Relaxed point defects in In7As5Te3 (P3m1)

Each is one defect in a periodic cell, named by the atoms that it adds and removes. Nearby atoms may have rearranged, and its site needn't be the most stable one. Unless it was free, the lattice is the bulk crystal's, which may come from another functional.

In in place of one Te atom (As20In29Te11, charge +1), relaxed in r2SCAN+rVV10:
60
Lattice="-4.3112 7.4673 -7.1162 4.3112 -7.4673 -7.1162 -12.9337 -7.4673 0" pbc="T T T"
As -4.336 -2.428 -11.974
As -10.833 -6.281 -11.879
As -6.469 -6.131 -11.556
As -2.166 1.247 -11.552
As 0.016 -2.463 -11.522
As -8.66 -2.436 -11.547
In -12.911 -4.819 -11.069
In -8.749 -4.992 -10.859
In -4.311 -4.752 -10.803
In -6.359 -1.267 -10.793
In -2.268 -1.3 -10.835
In -10.824 -8.611 -10.652
In 0.009 -4.946 -10.669
Te -12.923 -5.057 -8.104
As -8.714 -5.004 -8.14
Te -6.699 -8.808 -7.987
Te -1.903 -8.816 -7.967
As 0.011 -4.964 -7.99
Te -11.128 -1.319 -8.017
As -4.329 2.399 -8.05
Te -8.658 2.797 -7.962
Te -8.585 -12.17 -7.918
Te -10.446 -8.887 -7.862
Te -4.334 -4.64 -7.948
Te -2.306 -1.523 -7.948
Te -6.32 -1.394 -7.931
In -4.312 -9.982 -7.069
In -2.144 -6.173 -7.054
In 2.119 -6.238 -7.073
In -6.548 -6.134 -7.121
In -8.711 -2.602 -7.083
In -13.849 -2.452 -7.119
In -10.892 1.368 -7.07
In -2.309 1.101 -7.026
In -6.483 1.283 -7.028
In -3.831 4.785 -7.02
In -10.66 -6.263 -6.92
In 0.104 -2.548 -6.879
As -4.278 -2.435 -4.822
As -13.012 -2.368 -4.555
As -8.931 -9.746 -4.527
As -6.473 -6.156 -4.479
As -8.603 -2.422 -4.466
As -2.183 -6.186 -4.415
As -2.157 1.216 -4.389
As -6.498 1.296 -4.396
As -10.8 -6.148 -4.332
As 0.123 -2.355 -4.22
In -6.635 -8.713 -3.831
In -12.983 -4.843 -3.664
In -4.318 -4.794 -3.706
In -10.789 -1.181 -3.727
In -6.321 -1.249 -3.709
In -8.6 -4.894 -3.562
In 0.006 -4.926 -3.6
In -2.238 -1.345 -3.608
In -10.705 -8.495 -2.98
As -8.711 -4.958 -0.925
Te -1.966 -1.448 -0.769
In -10.789 -6.639 -0.493

In in place of one Te atom (As20In29Te11, charge +3), loosely relaxed in r2SCAN+rVV10:
60
Lattice="-4.3112 7.4673 -7.1162 4.3112 -7.4673 -7.1162 -12.9337 -7.4673 0" pbc="T T T"
In -10.69 -6.114 -14.136
As -4.335 -2.471 -11.992
As -8.621 -2.44 -11.556
As -10.815 -6.243 -11.529
As -6.455 -6.161 -11.51
As -0.012 -2.462 -11.516
As -2.179 1.233 -11.539
In -12.98 -4.851 -10.904
In -4.292 -4.777 -10.779
In -6.331 -1.297 -10.794
In -2.314 -1.309 -10.829
In -10.776 -8.735 -10.669
In -8.648 -4.934 -10.738
As -8.673 -4.976 -8.058
As -4.308 2.453 -8.078
Te -8.617 -12.223 -7.968
Te -6.78 -8.857 -7.973
Te -1.93 -8.844 -7.956
As -0.041 -4.964 -8.026
Te -12.985 -4.812 -8.005
Te -2.398 -1.44 -7.962
Te -11.018 -1.292 -7.996
Te -8.633 2.832 -7.957
Te -10.557 -8.847 -7.873
Te -4.346 -4.656 -7.936
Te -6.265 -1.381 -7.934
In -13.867 -2.002 -7.352
In -4.354 -9.969 -7.074
In -6.53 -6.187 -7.096
In -2.168 -6.194 -7.051
In 2.055 -6.192 -7.046
In -8.623 -2.58 -7.01
In -0.017 -2.547 -6.983
In -2.285 1.182 -7.027
In -6.471 1.298 -7.039
In -10.804 1.367 -7.011
In -4.232 4.839 -7.01
In -10.692 -6.203 -6.939
As -4.327 -2.473 -4.868
As -8.668 -9.886 -4.716
As -13.028 -2.412 -4.699
As -6.463 -6.179 -4.46
As -2.215 -6.232 -4.419
As -8.638 -2.439 -4.401
As -2.191 1.212 -4.403
As -6.515 1.252 -4.412
As -10.827 -6.239 -4.305
As -0.018 -2.441 -4.33
In -6.542 -8.705 -3.755
In -13.004 -4.877 -3.734
In -4.318 -4.804 -3.694
In -6.33 -1.288 -3.688
In -2.323 -1.335 -3.661
In -10.862 -1.219 -3.718
In -8.626 -4.952 -3.625
In -0.041 -4.978 -3.639
In -4.343 2.488 -3.583
In -10.684 -8.796 -3.544
As -8.607 -4.974 -0.959
Te -2.237 -1.378 -0.815

In in place of one Te atom (As20In29Te11, charge -1), relaxed in r2SCAN+rVV10:
60
Lattice="-4.3112 7.4673 -7.1162 4.3112 -7.4673 -7.1162 -12.9337 -7.4673 0" pbc="T T T"
As -4.293 -2.464 -11.918
As -6.467 -6.18 -11.552
As -10.802 -6.231 -11.48
As -0.017 -2.489 -11.453
As -8.59 -2.429 -11.522
As -2.122 1.249 -11.503
In -12.902 -4.808 -10.799
In -4.313 -4.816 -10.788
In -6.316 -1.293 -10.772
In -2.256 -1.295 -10.761
In -10.706 -8.762 -10.709
In -0.005 -4.981 -10.663
In -8.651 -4.949 -10.72
Te -6.707 -8.799 -7.996
As -8.703 -4.96 -8.047
As 0.006 -4.997 -7.995
In -14.644 -1.517 -8.019
Te -11.14 -1.303 -7.972
As -4.417 2.445 -8.01
Te -8.56 -12.25 -7.945
Te -10.598 -8.79 -7.875
Te -1.866 -8.84 -7.931
Te -4.344 -4.727 -7.922
Te -13.099 -4.614 -7.928
Te -6.318 -1.437 -7.911
Te -2.409 -1.4 -7.914
Te -8.635 2.762 -7.933
In -10.91 1.375 -7.076
In -4.305 -9.932 -7.05
In -6.591 -6.17 -7.027
In -2.121 -6.204 -7.025
In 2.139 -6.222 -7.033
In -10.843 -6.12 -7.023
In -0.024 -2.567 -6.975
In -8.747 -2.54 -7.043
In -14.96 1.065 -7.025
In -6.484 1.214 -7.021
In -2.322 1.248 -7.016
In -4.046 4.88 -6.98
As -8.47 -10.032 -5.024
As -13.011 -2.464 -4.812
As -4.264 -2.461 -4.791
As -10.811 -6.287 -4.398
As -6.479 -6.205 -4.394
As -2.173 -6.218 -4.388
As -8.648 -2.44 -4.412
As 0.09 -2.441 -4.354
As -6.5 1.235 -4.383
As -2.154 1.215 -4.379
In -10.399 -8.895 -3.683
In -6.576 -8.78 -3.728
In -12.937 -4.855 -3.677
In -4.317 -4.823 -3.681
In -10.93 -1.26 -3.738
In -6.334 -1.31 -3.674
In -8.675 -4.953 -3.588
In 0.013 -4.96 -3.566
In -2.207 -1.33 -3.599
As -8.694 -4.872 -0.918
Te -2.229 -1.43 -0.754

In in place of one Te atom (As20In29Te11, charge -3), relaxed in r2SCAN+rVV10:
60
Lattice="-4.3112 7.4673 -7.1162 4.3112 -7.4673 -7.1162 -12.9337 -7.4673 0" pbc="T T T"
As -4.301 -2.429 -11.919
As -10.789 -6.239 -11.72
As -0.018 -2.428 -11.698
As -2.163 1.288 -11.56
As -6.473 -6.183 -11.527
As -8.623 -2.476 -11.543
In -12.862 -4.815 -10.958
In -4.306 -4.796 -10.832
In -6.362 -1.283 -10.801
In -2.201 -1.267 -10.815
In -10.814 -8.683 -10.717
In -8.72 -4.997 -10.72
In -0.01 -4.849 -10.717
As -8.664 -5.018 -8.04
Te -12.933 -4.895 -8.021
As -0.068 -4.917 -8.043
Te -4.36 -4.709 -7.952
Te -10.88 -1.342 -7.981
Te -2.424 -1.317 -7.96
As -4.379 2.731 -8.001
Te -8.634 -12.205 -7.921
Te -10.548 -8.938 -7.897
Te -6.713 -8.852 -7.935
Te -1.944 -8.819 -7.935
Te -6.25 -1.35 -7.941
Te -8.696 2.765 -7.938
In -15.275 0.559 -7.435
In -3.897 5.447 -7.408
In -13.863 -2.042 -7.291
In -4.318 -10.105 -7.085
In 2.046 -6.176 -7.096
In -10.952 1.334 -7.055
In -6.408 1.34 -7.084
In -10.735 -6.284 -6.962
In -6.552 -6.207 -7.033
In -2.137 -6.17 -7.037
In -8.584 -2.609 -6.999
In -0.073 -2.505 -6.956
In -2.365 1.35 -7.041
As -4.302 -2.462 -4.822
As -8.8 -9.84 -4.714
As -12.979 -2.455 -4.605
As -10.791 -6.338 -4.355
As -6.471 -6.218 -4.396
As -2.172 -6.19 -4.394
As -8.6 -2.477 -4.371
As 0.068 -2.374 -4.351
As -6.477 1.276 -4.429
As -2.173 1.266 -4.404
In -6.622 -8.813 -3.784
In -12.895 -4.899 -3.658
In -4.33 -4.814 -3.687
In -10.85 -1.258 -3.684
In -6.321 -1.268 -3.68
In -2.248 -1.301 -3.652
In -8.67 -4.997 -3.522
In 0.009 -4.896 -3.55
In -10.654 -8.786 -2.959
As -8.84 -5.093 -0.871
Te -2.423 -1.378 -0.813

In in place of one Te atom (As20In29Te11, charge +2, atomic moments summing to 0.5 μB), loosely relaxed in r2SCAN+rVV10:
60
Lattice="-4.3112 7.4673 -7.1162 4.3112 -7.4673 -7.1162 -12.9337 -7.4673 0" pbc="T T T"
As -4.343 -2.46 -11.979
As -10.82 -6.227 -11.61
As -0.015 -2.46 -11.552
As -2.175 1.241 -11.552
As -6.467 -6.149 -11.53
As -8.629 -2.438 -11.542
In -12.96 -4.863 -10.901
In -8.68 -4.95 -10.752
In -4.304 -4.776 -10.785
In -6.343 -1.287 -10.787
In -2.297 -1.306 -10.845
In -10.829 -8.675 -10.652
As -8.697 -4.989 -8.065
As -4.342 2.409 -8.067
Te -6.754 -8.844 -7.979
Te -1.903 -8.839 -7.952
As -0.008 -4.969 -8.025
Te -12.991 -4.787 -7.994
Te -2.369 -1.448 -7.971
Te -11.075 -1.295 -7.988
Te -8.626 2.815 -7.955
Te -8.526 -12.268 -7.949
Te -10.535 -8.863 -7.86
Te -4.339 -4.667 -7.935
Te -6.299 -1.398 -7.928
In -14.022 -1.925 -7.285
In -14.926 1.05 -7.17
In -4.333 -9.955 -7.062
In -6.542 -6.177 -7.096
In -2.144 -6.192 -7.056
In 2.11 -6.199 -7.071
In -4.033 4.827 -7.074
In -8.671 -2.586 -7.024
In 0.003 -2.556 -6.97
In -2.286 1.18 -7.041
In -6.482 1.271 -7.027
In -10.833 1.381 -7.042
In -10.725 -6.218 -6.947
As -4.324 -2.458 -4.851
As -8.703 -9.872 -4.668
As -13.077 -2.383 -4.674
As -6.468 -6.171 -4.458
As -2.21 -6.222 -4.423
As -8.65 -2.433 -4.413
As -2.193 1.215 -4.407
As -6.515 1.261 -4.4
As -10.83 -6.199 -4.31
As -0.024 -2.441 -4.317
In -6.552 -8.699 -3.746
In -13.021 -4.856 -3.704
In -4.319 -4.799 -3.695
In -6.344 -1.28 -3.685
In -10.877 -1.207 -3.734
In -0.03 -4.986 -3.614
In -8.616 -4.933 -3.586
In -2.323 -1.325 -3.624
In -4.337 2.515 -3.586
In -10.714 -8.745 -3.52
As -8.624 -4.927 -0.939
Te -2.139 -1.41 -0.787

In in place of one Te atom (As20In29Te11, charge -2, atomic moments summing to 0.5 μB), loosely relaxed in r2SCAN+rVV10:
60
Lattice="-4.3112 7.4673 -7.1162 4.3112 -7.4673 -7.1162 -12.9337 -7.4673 0" pbc="T T T"
As -4.306 -2.439 -11.92
As -10.802 -6.26 -11.76
As -0.031 -2.43 -11.67
As -2.179 1.283 -11.564
As -6.468 -6.181 -11.528
As -8.621 -2.481 -11.548
In -12.879 -4.848 -10.972
In -4.305 -4.797 -10.813
In -6.36 -1.287 -10.797
In -2.222 -1.271 -10.81
In -10.842 -8.675 -10.705
In -8.724 -5.009 -10.749
In -0.018 -4.863 -10.718
As -8.69 -5.031 -8.053
Te -12.897 -4.954 -8.032
As -0.074 -4.882 -8.028
Te -10.866 -1.331 -7.984
As -4.381 2.706 -7.991
Te -8.643 -12.186 -7.925
Te -10.506 -8.955 -7.893
Te -6.722 -8.866 -7.949
Te -1.943 -8.811 -7.937
Te -4.365 -4.703 -7.943
Te -6.237 -1.357 -7.939
Te -2.375 -1.344 -7.936
Te -8.687 2.78 -7.944
In -15.28 0.594 -7.471
In -13.839 -2.107 -7.376
In -3.941 5.406 -7.337
In -4.316 -10.086 -7.092
In -6.559 -6.211 -7.059
In 2.028 -6.168 -7.104
In -10.933 1.349 -7.055
In -6.424 1.329 -7.079
In -2.361 1.33 -7.05
In -2.14 -6.164 -7.039
In -8.571 -2.623 -7.011
In -10.712 -6.321 -6.935
In -0.019 -2.488 -6.907
As -4.299 -2.459 -4.827
As -8.79 -9.834 -4.658
As -13.028 -2.425 -4.647
As -6.473 -6.206 -4.418
As -2.174 -6.195 -4.397
As -8.607 -2.472 -4.384
As -6.486 1.272 -4.425
As -2.182 1.262 -4.409
As -10.798 -6.286 -4.324
As 0.079 -2.365 -4.278
In -6.583 -8.782 -3.772
In -12.937 -4.871 -3.674
In -4.326 -4.812 -3.692
In -10.864 -1.257 -3.716
In -6.323 -1.269 -3.682
In -2.264 -1.297 -3.635
In -8.645 -4.976 -3.504
In -0.002 -4.91 -3.533
In -10.622 -8.726 -3.009
As -8.826 -5.079 -0.863
Te -2.433 -1.372 -0.803

In in place of one As atom (As19In29Te12, charge -2), relaxed in r2SCAN+rVV10:
60
Lattice="-4.3112 7.4673 -7.1162 4.3112 -7.4673 -7.1162 -12.9337 -7.4673 0" pbc="T T T"
In -10.71 -6.215 -14.041
As -4.27 -2.487 -11.892
As -6.443 -6.202 -11.502
As 0.006 -2.471 -11.485
As -10.897 -6.154 -11.428
As -8.685 -2.4 -11.411
As -2.038 1.297 -11.411
In -10.621 -8.73 -10.926
In -12.918 -4.323 -10.84
In -6.337 -1.342 -10.786
In -2.255 -1.257 -10.759
In -8.647 -4.956 -10.729
In 0.015 -4.972 -10.671
In -4.303 -4.828 -10.748
Te -10.735 -8.766 -8.055
Te -8.648 -12.363 -8.048
Te -6.518 -8.739 -8.02
As -8.632 -4.995 -8.018
As -0.018 -4.986 -7.98
As -4.331 2.483 -8.024
Te -1.916 -8.859 -7.891
Te -12.952 -4.737 -7.871
Te -4.324 -4.686 -7.886
Te -14.893 -1.371 -7.864
Te -10.975 -1.355 -7.91
Te -6.226 -1.383 -7.906
Te -2.415 -1.387 -7.898
Te -8.626 2.785 -7.899
In -2.14 -6.209 -6.992
In -8.63 -2.551 -7.03
In -10.834 1.275 -7.027
In -6.437 1.268 -7.015
In -2.223 1.27 -7.005
In -4.328 4.914 -7.003
In -4.271 -10.068 -6.903
In -10.742 -6.157 -6.931
In 2.051 -6.227 -6.908
In -6.544 -6.129 -6.897
In -0.066 -2.574 -6.909
In -8.651 -9.959 -6.07
As -12.894 -2.48 -4.841
As -4.286 -2.47 -4.775
As -2.175 -6.237 -4.359
As -8.587 -2.491 -4.387
As -6.482 1.23 -4.364
As -2.136 1.236 -4.371
As -10.773 -6.372 -4.317
As -6.42 -6.34 -4.289
As 0.1 -2.416 -4.297
In -6.999 -9.037 -3.764
In -12.866 -4.851 -3.801
In -10.858 -1.299 -3.756
In -10.209 -9.035 -3.71
In -4.332 -4.83 -3.661
In -8.612 -5.023 -3.61
In 0.021 -4.966 -3.613
In -6.327 -1.322 -3.637
In -2.219 -1.328 -3.643
As -8.645 -4.977 -0.9
Te -2.414 -1.389 -0.782

In in place of one As atom (As19In29Te12, charge -1, atomic moments summing to 0.6 μB), loosely relaxed in r2SCAN+rVV10:
60
Lattice="-4.3112 7.4673 -7.1162 4.3112 -7.4673 -7.1162 -12.9337 -7.4673 0" pbc="T T T"
In -10.664 -6.241 -14.106
As -4.281 -2.483 -11.891
As -10.771 -6.221 -11.488
As -6.403 -6.225 -11.477
As 0.003 -2.465 -11.515
As -8.714 -2.393 -11.406
As -2.015 1.309 -11.416
In -10.632 -8.776 -10.911
In -12.758 -4.485 -10.884
In -6.353 -1.333 -10.773
In -2.258 -1.256 -10.761
In -8.581 -4.943 -10.727
In -4.278 -4.82 -10.736
Te -8.642 -12.395 -8.041
Te -10.764 -8.737 -8.046
As -8.609 -4.976 -8.021
As -0.015 -4.982 -7.99
As -4.336 2.48 -8.023
Te -1.949 -8.864 -7.88
Te -6.675 -8.835 -7.894
Te -12.964 -4.685 -7.931
Te -4.344 -4.719 -7.874
Te -14.862 -1.402 -7.929
Te -10.997 -1.371 -7.882
Te -6.224 -1.386 -7.898
Te -2.437 -1.391 -7.9
Te -8.628 2.78 -7.894
In -2.134 -6.209 -6.99
In -10.748 -6.101 -6.991
In -8.629 -2.535 -7.013
In -10.819 1.26 -7.007
In -6.441 1.265 -7.01
In -2.216 1.272 -7.037
In -4.325 4.919 -7.037
In -4.303 -10.062 -6.898
In -6.555 -6.171 -6.894
In 2.037 -6.244 -6.911
In -0.089 -2.575 -6.915
In -8.869 -10.079 -5.992
As -12.883 -2.464 -4.836
As -4.274 -2.484 -4.775
As -10.773 -6.213 -4.371
As -2.147 -6.228 -4.358
As -8.579 -2.447 -4.365
As -6.465 1.238 -4.36
As -2.134 1.232 -4.397
As -6.421 -6.369 -4.286
As 0.127 -2.403 -4.305
In -10.274 -8.797 -3.759
In -12.921 -4.822 -3.788
In -7.032 -9.05 -3.699
In -4.321 -4.852 -3.652
In -10.867 -1.31 -3.669
In -8.561 -4.974 -3.613
In 0.046 -4.954 -3.598
In -6.297 -1.308 -3.629
In -2.211 -1.328 -3.643
In -4.287 2.503 -3.565
As -8.609 -4.971 -0.905
Te -2.426 -1.4 -0.785

Te in place of one As atom (As39In56Te25, charge +1), relaxed in r2SCAN+rVV10:
120
Lattice="0 0 -14.2324 -8.6225 -14.9346 0 -17.245 0 0" pbc="T T T"
In -23.668 -13.664 -14.178
In -19.438 -13.677 -14.151
In -10.817 -13.684 -14.186
In -21.561 -10.011 -14.179
In -12.954 -10.013 -14.18
In -10.738 -6.187 -14.177
In -6.497 -6.203 -14.184
In -15.048 -13.66 -14.149
In -19.348 -6.186 -14.148
In -15.133 -6.206 -14.15
In -17.257 -2.555 -14.147
In -8.637 -2.546 -14.147
As -17.242 -9.953 -11.946
As -12.924 -2.476 -11.944
As -4.314 -2.477 -11.946
Te -8.616 -9.945 -11.812
As -23.688 -13.724 -11.536
As -19.373 -13.699 -11.514
As -15.115 -13.699 -11.514
As -10.799 -13.73 -11.54
As -21.503 -9.951 -11.536
As -12.979 -9.959 -11.537
As -19.415 -6.226 -11.514
As -15.061 -6.231 -11.514
As -10.797 -6.174 -11.535
As -6.433 -6.173 -11.539
As -17.24 -2.464 -11.513
As -8.62 -2.459 -11.511
In -17.242 -12.294 -10.777
In -19.247 -8.765 -10.781
In -15.235 -8.774 -10.774
In -12.946 -4.808 -10.778
In -4.282 -4.807 -10.776
In -14.957 -1.333 -10.781
In -10.898 -1.312 -10.771
In -6.342 -1.309 -10.78
In -2.28 -1.342 -10.773
In -8.623 -12.557 -10.685
In -12.948 -12.457 -10.68
In -21.537 -12.45 -10.681
In -10.883 -8.646 -10.687
In -6.354 -8.643 -10.678
In -17.236 -4.976 -10.708
In -8.615 -4.957 -10.679
As -21.548 -12.451 -8.017
As -12.928 -12.453 -8.016
As -17.236 -4.983 -8.033
As -8.614 -4.983 -8.015
Te -17.245 -12.156 -7.922
Te -8.621 -12.167 -7.897
Te -15.35 -8.866 -7.919
Te -6.724 -8.864 -7.897
Te -19.187 -8.838 -7.925
Te -10.566 -8.838 -7.898
Te -12.932 -4.695 -7.922
Te -4.308 -4.694 -7.922
Te -14.875 -1.372 -7.925
Te -11.044 -1.403 -7.918
Te -6.248 -1.375 -7.924
Te -2.416 -1.402 -7.919
In -23.65 -13.669 -7.006
In -19.433 -13.679 -7.03
In -15.053 -13.661 -7.027
In -10.833 -13.687 -7.011
In -21.552 -10.023 -7.005
In -12.964 -10.024 -7.006
In -19.349 -6.186 -7.024
In -15.132 -6.204 -7.027
In -10.734 -6.171 -7.006
In -6.503 -6.187 -7.009
In -17.257 -2.554 -7.023
In -8.635 -2.54 -7.025
As -17.241 -9.948 -4.827
As -8.618 -9.947 -4.832
As -12.929 -2.48 -4.825
As -4.309 -2.479 -4.827
As -23.73 -13.699 -4.379
As -19.37 -13.701 -4.397
As -15.113 -13.698 -4.395
As -10.752 -13.703 -4.383
As -21.547 -9.93 -4.379
As -12.933 -9.931 -4.38
As -19.419 -6.228 -4.393
As -15.06 -6.233 -4.395
As -10.799 -6.227 -4.379
As -6.435 -6.227 -4.381
As -17.24 -2.463 -4.392
As -8.619 -2.46 -4.393
In -17.24 -12.291 -3.667
In -8.618 -12.294 -3.678
In -19.265 -8.773 -3.67
In -15.217 -8.779 -3.661
In -10.652 -8.777 -3.679
In -6.585 -8.78 -3.674
In -12.934 -4.821 -3.663
In -4.298 -4.82 -3.665
In -14.961 -1.318 -3.668
In -10.899 -1.315 -3.661
In -6.339 -1.31 -3.671
In -2.277 -1.323 -3.662
In -21.544 -12.448 -3.595
In -12.934 -12.449 -3.596
In -17.238 -4.977 -3.598
In -8.617 -4.971 -3.595
As -21.545 -12.453 -0.918
As -12.931 -12.455 -0.919
As -17.235 -4.984 -0.921
As -8.614 -4.98 -0.918
Te -17.245 -12.161 -0.807
Te -8.622 -12.163 -0.815
Te -15.364 -8.867 -0.804
Te -6.724 -8.866 -0.813
Te -19.173 -8.838 -0.809
Te -10.563 -8.84 -0.813
Te -12.939 -4.687 -0.805
Te -4.3 -4.684 -0.807
Te -14.87 -1.382 -0.809
Te -11.042 -1.401 -0.803
Te -6.252 -1.375 -0.809
Te -2.421 -1.413 -0.805

As in place of one Te atom (As41In56Te23, charge -1), relaxed in r2SCAN+rVV10:
120
Lattice="0 0 -14.2324 -8.6225 -14.9346 0 -17.245 0 0" pbc="T T T"
In -23.664 -13.655 -14.136
In -19.442 -13.674 -14.145
In -10.829 -13.667 -14.14
In -15.03 -13.647 -14.139
In -21.572 -10.018 -14.135
In -12.922 -10.012 -14.102
In -19.352 -6.186 -14.141
In -15.121 -6.215 -14.148
In -10.727 -6.213 -14.1
In -6.524 -6.206 -14.139
In -17.259 -2.556 -14.141
In -8.638 -2.564 -14.14
As -17.235 -9.944 -11.934
As -8.698 -9.906 -11.905
As -12.932 -2.49 -11.934
As -4.313 -2.48 -11.928
As -23.738 -13.695 -11.502
As -19.372 -13.701 -11.509
As -15.101 -13.693 -11.507
As -10.753 -13.694 -11.506
As -21.558 -9.928 -11.501
As -12.892 -9.91 -11.476
As -10.802 -6.275 -11.474
As -19.423 -6.228 -11.508
As -15.052 -6.239 -11.511
As -6.451 -6.235 -11.505
As -17.244 -2.467 -11.507
As -8.62 -2.473 -11.507
In -17.235 -12.291 -10.783
In -8.621 -12.263 -10.789
In -19.27 -8.779 -10.785
In -15.191 -8.796 -10.761
In -6.619 -8.797 -10.785
In -12.91 -4.837 -10.764
In -4.318 -4.83 -10.78
In -14.961 -1.314 -10.785
In -10.9 -1.321 -10.779
In -6.349 -1.307 -10.78
In -2.279 -1.309 -10.775
In -21.553 -12.445 -10.708
In -12.928 -12.427 -10.686
In -17.231 -4.986 -10.713
In -8.638 -4.988 -10.685
In -10.645 -8.783 -10.499
As -21.553 -12.448 -8.029
As -12.922 -12.393 -8.019
As -17.235 -4.988 -8.036
As -8.668 -5.014 -8.018
Te -17.246 -12.16 -7.922
Te -8.625 -12.153 -7.917
Te -15.295 -8.888 -7.907
As -10.44 -8.908 -7.874
Te -6.749 -8.872 -7.915
Te -19.185 -8.837 -7.922
Te -12.888 -4.738 -7.908
Te -4.32 -4.7 -7.92
Te -14.874 -1.38 -7.921
Te -11.046 -1.4 -7.919
Te -6.277 -1.358 -7.919
Te -2.418 -1.395 -7.917
In -12.731 -9.875 -7.138
In -10.748 -6.446 -7.133
In -15.115 -6.218 -7.059
In -23.676 -13.657 -7.033
In -19.441 -13.674 -7.038
In -10.841 -13.654 -7.042
In -15.018 -13.625 -7.03
In -21.581 -10.006 -7.033
In -19.355 -6.184 -7.032
In -6.54 -6.199 -7.043
In -17.261 -2.554 -7.033
In -8.651 -2.584 -7.03
As -17.24 -9.943 -4.813
As -8.644 -9.935 -4.816
As -12.936 -2.484 -4.813
As -4.314 -2.479 -4.814
As -12.92 -9.926 -4.466
As -10.8 -6.242 -4.464
As -23.739 -13.694 -4.394
As -19.375 -13.698 -4.399
As -15.101 -13.69 -4.393
As -10.754 -13.697 -4.401
As -21.558 -9.927 -4.394
As -19.425 -6.227 -4.396
As -15.064 -6.232 -4.415
As -6.448 -6.232 -4.401
As -17.246 -2.465 -4.396
As -8.623 -2.474 -4.393
In -17.237 -12.294 -3.669
In -8.626 -12.281 -3.667
In -19.276 -8.777 -3.671
In -15.175 -8.79 -3.686
In -10.685 -8.759 -3.661
In -6.604 -8.784 -3.662
In -12.908 -4.852 -3.689
In -4.317 -4.83 -3.667
In -14.967 -1.309 -3.67
In -10.899 -1.317 -3.666
In -6.352 -1.305 -3.673
In -2.279 -1.309 -3.663
In -21.555 -12.443 -3.599
In -12.923 -12.411 -3.609
In -17.236 -4.983 -3.6
In -8.647 -4.999 -3.608
As -21.549 -12.451 -0.917
As -12.923 -12.433 -0.922
As -17.232 -4.99 -0.918
As -8.632 -4.995 -0.92
Te -17.243 -12.164 -0.806
Te -8.62 -12.167 -0.8
Te -15.321 -8.873 -0.818
Te -6.729 -8.871 -0.797
Te -19.19 -8.837 -0.806
Te -10.552 -8.846 -0.808
Te -12.917 -4.72 -0.819
Te -4.318 -4.702 -0.804
Te -14.878 -1.371 -0.806
Te -11.04 -1.401 -0.804
Te -6.26 -1.367 -0.81
Te -2.416 -1.397 -0.802
